Relaxed structures from a DFT study of Al(CH3)F2 adsorbed on Mo(321)

They can include metastable forms and reference structures, such as a clean host or a free molecule. Learned potentials proposed many of the starting structures, and made any amorphous part.

A slab (AlCF2H3Mo66), relaxed in rev-vdW-DF2 with the first 30 atoms held:
73
Lattice="9.9571 0 0 -1.9914 11.1768 0 0 0 25" pbc="T T F"
Mo 0 0 6
Mo 7.966 1.863 6
Mo 5.974 3.726 6
Mo 3.983 5.588 6
Mo 1.991 7.451 6
Mo 0 9.314 6
Mo 2.987 0.532 6.841
Mo 0.996 2.395 6.841
Mo 8.961 4.258 6.841
Mo 6.97 6.121 6.841
Mo 4.978 7.983 6.841
Mo 2.987 9.846 6.841
Mo 5.974 1.065 7.683
Mo 3.983 2.927 7.683
Mo 1.991 4.79 7.683
Mo 0 6.653 7.683
Mo 7.966 8.516 7.683
Mo 5.974 10.379 7.683
Mo 8.961 1.597 8.525
Mo 6.97 3.46 8.525
Mo 4.978 5.322 8.525
Mo 2.987 7.185 8.525
Mo 0.996 9.048 8.525
Mo -0.996 10.911 8.525
Mo 3.983 0.266 9.366
Mo 1.991 2.129 9.366
Mo 0 3.992 9.366
Mo 7.966 5.854 9.366
Mo 5.974 7.717 9.366
Mo 3.983 9.58 9.366
Mo 6.983 0.789 10.22
Mo 5 2.646 10.207
Mo 3.013 4.521 10.215
Mo 1.02 6.38 10.217
Mo -0.974 8.245 10.214
Mo 6.992 10.104 10.216
Mo 0.04 1.298 11.06
Mo 8.007 3.159 11.074
Mo 6.02 5.021 11.077
Mo 4.024 6.895 11.066
Mo 2.037 8.761 11.075
Mo 0.047 10.622 11.073
Mo 3.011 1.85 11.87
Mo 1.026 3.71 11.897
Mo -0.958 5.574 11.904
Mo 7.007 7.424 11.899
Mo 5.009 9.29 11.908
Mo 3.021 11.163 11.92
Mo 7.988 0.495 12.776
Mo 5.981 2.378 12.81
Mo 3.993 4.243 12.751
Mo 2.013 6.109 12.769
Mo 0.037 7.971 12.763
Mo 8.001 9.821 12.771
Mo 0.978 1.075 13.469
Mo 8.938 2.928 13.473
Mo 6.937 4.792 13.503
Mo 4.948 6.662 13.475
Mo 2.977 8.551 13.494
Mo 0.996 10.424 13.489
Mo 1.937 3.457 14.203
Mo -0.024 5.31 14.22
Mo 7.953 7.153 14.217
Mo 5.969 9 14.229
Mo 3.941 1.614 14.264
Mo 4.079 10.86 14.305
Al 6.376 2.472 15.612
F 6.566 0.724 16.107
F 4.615 2.42 16.127
H 7.159 4.627 16.824
H 8.434 3.388 16.873
C 7.346 3.547 16.943
H 7.016 3.249 17.953

A slab (AlCF2H3Mo66), relaxed in rev-vdW-DF2 with the first 30 atoms held:
73
Lattice="9.9571 0 0 -1.9914 11.1768 0 0 0 25" pbc="T T F"
Mo 0 0 6
Mo 7.966 1.863 6
Mo 5.974 3.726 6
Mo 3.983 5.588 6
Mo 1.991 7.451 6
Mo 0 9.314 6
Mo 2.987 0.532 6.841
Mo 0.996 2.395 6.841
Mo 8.961 4.258 6.841
Mo 6.97 6.121 6.841
Mo 4.978 7.983 6.841
Mo 2.987 9.846 6.841
Mo 5.974 1.065 7.683
Mo 3.983 2.927 7.683
Mo 1.991 4.79 7.683
Mo 0 6.653 7.683
Mo 7.966 8.516 7.683
Mo 5.974 10.379 7.683
Mo 8.961 1.597 8.525
Mo 6.97 3.46 8.525
Mo 4.978 5.322 8.525
Mo 2.987 7.185 8.525
Mo 0.996 9.048 8.525
Mo -0.996 10.911 8.525
Mo 3.983 0.266 9.366
Mo 1.991 2.129 9.366
Mo 0 3.992 9.366
Mo 7.966 5.854 9.366
Mo 5.974 7.717 9.366
Mo 3.983 9.58 9.366
Mo 6.99 0.785 10.197
Mo 5.001 2.655 10.214
Mo 3.009 4.517 10.217
Mo 1.018 6.38 10.216
Mo -0.973 8.246 10.218
Mo 6.989 10.099 10.215
Mo 0.052 1.291 11.075
Mo 8.009 3.164 11.065
Mo 6.017 5.032 11.062
Mo 4.023 6.897 11.072
Mo 2.036 8.762 11.075
Mo 0.039 10.624 11.081
Mo 3.019 1.841 11.912
Mo 1.032 3.693 11.909
Mo -0.955 5.569 11.893
Mo 7.007 7.425 11.907
Mo 5.001 9.296 11.899
Mo 3.018 11.166 11.888
Mo 7.97 0.51 12.737
Mo 5.985 2.381 12.747
Mo 4.003 4.25 12.768
Mo 2.019 6.108 12.765
Mo 0.041 7.966 12.775
Mo 7.988 9.812 12.784
Mo 8.919 2.945 13.459
Mo 6.937 4.802 13.476
Mo 4.955 6.664 13.484
Mo 2.997 8.564 13.486
Mo 0.999 10.4 13.485
Mo 0.96 1.054 13.556
Mo 3.967 1.594 14.22
Mo 1.984 3.454 14.217
Mo -0.023 5.299 14.215
Mo 7.981 7.114 14.228
Mo 6.042 8.975 14.294
Mo 3.98 10.962 14.286
Al 8.621 0.191 15.332
F 0.121 0.911 15.927
F 7.064 0.686 16.081
C 6.643 9.54 16.468
H 7.629 9.088 16.65
H 5.85 8.784 16.66
H 6.48 10.27 17.285

A slab (AlCF2H3Mo66), relaxed in rev-vdW-DF2 with the first 30 atoms held:
73
Lattice="9.9571 0 0 -1.9914 11.1768 0 0 0 25" pbc="T T F"
Mo 0 0 6
Mo 7.966 1.863 6
Mo 5.974 3.726 6
Mo 3.983 5.588 6
Mo 1.991 7.451 6
Mo 0 9.314 6
Mo 2.987 0.532 6.841
Mo 0.996 2.395 6.841
Mo 8.961 4.258 6.841
Mo 6.97 6.121 6.841
Mo 4.978 7.983 6.841
Mo 2.987 9.846 6.841
Mo 5.974 1.065 7.683
Mo 3.983 2.927 7.683
Mo 1.991 4.79 7.683
Mo 0 6.653 7.683
Mo 7.966 8.516 7.683
Mo 5.974 10.379 7.683
Mo 8.961 1.597 8.525
Mo 6.97 3.46 8.525
Mo 4.978 5.322 8.525
Mo 2.987 7.185 8.525
Mo 0.996 9.048 8.525
Mo -0.996 10.911 8.525
Mo 3.983 0.266 9.366
Mo 1.991 2.129 9.366
Mo 0 3.992 9.366
Mo 7.966 5.854 9.366
Mo 5.974 7.717 9.366
Mo 3.983 9.58 9.366
Mo 6.994 0.792 10.217
Mo 5.001 2.657 10.214
Mo 3.009 4.516 10.216
Mo 1.009 6.377 10.219
Mo -0.974 8.235 10.207
Mo 6.996 10.109 10.215
Mo 0.041 1.307 11.066
Mo 8.011 3.172 11.075
Mo 6.022 5.033 11.073
Mo 4.022 6.886 11.06
Mo 2.033 8.747 11.074
Mo 0.046 10.61 11.077
Mo 3.024 1.836 11.899
Mo 1.026 3.701 11.908
Mo -0.962 5.575 11.92
Mo 6.993 7.438 11.87
Mo 5.009 9.299 11.897
Mo 3.024 11.163 11.904
Mo 7.987 0.522 12.769
Mo 6.011 2.383 12.763
Mo 4.018 4.233 12.771
Mo 2.013 6.084 12.776
Mo 0.006 7.966 12.81
Mo 7.976 9.831 12.751
Mo 0.965 1.073 13.475
Mo 8.952 2.963 13.494
Mo 6.97 4.836 13.489
Mo 4.96 6.663 13.468
Mo 2.964 8.516 13.473
Mo 0.963 10.38 13.504
Mo 3.97 1.564 14.217
Mo 1.986 3.412 14.228
Mo 5.92 9.046 14.203
Mo 3.959 10.899 14.22
Mo 0.096 5.273 14.306
Mo 7.923 7.201 14.262
Al 0.394 8.067 15.615
F 0.591 6.32 16.106
F -1.368 8.007 16.127
H 1.16 10.226 16.829
H 2.437 8.991 16.895
C 1.348 9.148 16.951
H 1.005 8.85 17.957

A slab (AlCF2H3Mo66), relaxed in rev-vdW-DF2 with the first 30 atoms held:
73
Lattice="9.9571 0 0 -1.9914 11.1768 0 0 0 25" pbc="T T F"
Mo 0 0 6
Mo 7.966 1.863 6
Mo 5.974 3.726 6
Mo 3.983 5.588 6
Mo 1.991 7.451 6
Mo 0 9.314 6
Mo 2.987 0.532 6.841
Mo 0.996 2.395 6.841
Mo 8.961 4.258 6.841
Mo 6.97 6.121 6.841
Mo 4.978 7.983 6.841
Mo 2.987 9.846 6.841
Mo 5.974 1.065 7.683
Mo 3.983 2.927 7.683
Mo 1.991 4.79 7.683
Mo 0 6.653 7.683
Mo 7.966 8.516 7.683
Mo 5.974 10.379 7.683
Mo 8.961 1.597 8.525
Mo 6.97 3.46 8.525
Mo 4.978 5.322 8.525
Mo 2.987 7.185 8.525
Mo 0.996 9.048 8.525
Mo -0.996 10.911 8.525
Mo 3.983 0.266 9.366
Mo 1.991 2.129 9.366
Mo 0 3.992 9.366
Mo 7.966 5.854 9.366
Mo 5.974 7.717 9.366
Mo 3.983 9.58 9.366
Mo 6.983 0.789 10.217
Mo 4.998 2.647 10.205
Mo 3.014 4.521 10.216
Mo 1.02 6.381 10.218
Mo -0.974 8.244 10.214
Mo 6.991 10.104 10.216
Mo 0.038 1.298 11.059
Mo 8.007 3.16 11.074
Mo 6.021 5.023 11.076
Mo 4.025 6.895 11.066
Mo 2.037 8.76 11.075
Mo 0.047 10.621 11.072
Mo 3.006 1.847 11.857
Mo 1.027 3.711 11.895
Mo -0.958 5.572 11.908
Mo 7.006 7.426 11.9
Mo 5.008 9.292 11.911
Mo 3.02 11.162 11.923
Mo 7.988 0.496 12.772
Mo 5.978 2.379 12.795
Mo 3.992 4.241 12.751
Mo 2.012 6.11 12.771
Mo 0.033 7.97 12.764
Mo 8 9.824 12.77
Mo 0.982 1.077 13.463
Mo 8.941 2.927 13.472
Mo 6.942 4.8 13.505
Mo 4.95 6.66 13.473
Mo 2.976 8.551 13.493
Mo 0.995 10.415 13.49
Mo 1.944 3.461 14.204
Mo -0.018 5.302 14.223
Mo 7.953 7.156 14.22
Mo 5.968 9.002 14.229
Mo 3.947 1.602 14.28
Mo 4.075 10.867 14.311
Al 6.232 2.443 15.505
F 6.688 0.793 16.091
C 4.283 2.344 16.45
H 3.39 1.673 16.491
F 6.974 3.582 16.505
H 3.948 3.367 16.678
H 4.877 1.992 17.314

A slab (AlCF2H3Mo66), relaxed in rev-vdW-DF2 with the first 30 atoms held:
73
Lattice="9.9571 0 0 -1.9914 11.1768 0 0 0 25" pbc="T T F"
Mo 0 0 6
Mo 7.966 1.863 6
Mo 5.974 3.726 6
Mo 3.983 5.588 6
Mo 1.991 7.451 6
Mo 0 9.314 6
Mo 2.987 0.532 6.841
Mo 0.996 2.395 6.841
Mo 8.961 4.258 6.841
Mo 6.97 6.121 6.841
Mo 4.978 7.983 6.841
Mo 2.987 9.846 6.841
Mo 5.974 1.065 7.683
Mo 3.983 2.927 7.683
Mo 1.991 4.79 7.683
Mo 0 6.653 7.683
Mo 7.966 8.516 7.683
Mo 5.974 10.379 7.683
Mo 8.961 1.597 8.525
Mo 6.97 3.46 8.525
Mo 4.978 5.322 8.525
Mo 2.987 7.185 8.525
Mo 0.996 9.048 8.525
Mo -0.996 10.911 8.525
Mo 3.983 0.266 9.366
Mo 1.991 2.129 9.366
Mo 0 3.992 9.366
Mo 7.966 5.854 9.366
Mo 5.974 7.717 9.366
Mo 3.983 9.58 9.366
Mo 6.985 0.792 10.184
Mo 5 2.661 10.216
Mo 3.005 4.517 10.218
Mo 1.016 6.378 10.218
Mo -0.972 8.244 10.22
Mo 6.991 10.102 10.207
Mo 0.05 1.311 11.08
Mo 8.013 3.169 11.074
Mo 6.015 5.036 11.07
Mo 4.024 6.898 11.073
Mo 2.034 8.759 11.065
Mo 0.037 10.625 11.069
Mo 3.03 1.839 11.91
Mo 1.029 3.688 11.926
Mo -0.957 5.56 11.911
Mo 7.009 7.434 11.909
Mo 5.011 9.298 11.907
Mo 3.003 11.174 11.856
Mo 7.965 0.516 12.694
Mo 5.98 2.373 12.751
Mo 3.992 4.245 12.776
Mo 2.012 6.113 12.77
Mo 0.029 7.972 12.778
Mo 7.994 9.819 12.77
Mo 1.012 1.061 13.539
Mo 6.92 4.826 13.473
Mo 4.944 6.69 13.491
Mo 2.978 8.555 13.482
Mo 1.032 10.387 13.468
Mo 8.899 2.971 13.553
Mo 4.033 1.56 14.226
Mo 2.003 3.45 14.223
Mo -0.018 5.314 14.222
Mo 7.94 7.175 14.235
Mo 6.002 9.034 14.27
Mo 4.04 10.91 14.295
Al 8.678 0.558 15.198
F 0.374 0.405 15.747
F 8.358 2.165 15.809
C 5.411 10.352 16.299
H 5.625 9.281 16.53
H 4.334 10.504 16.556
H 5.935 10.891 17.119
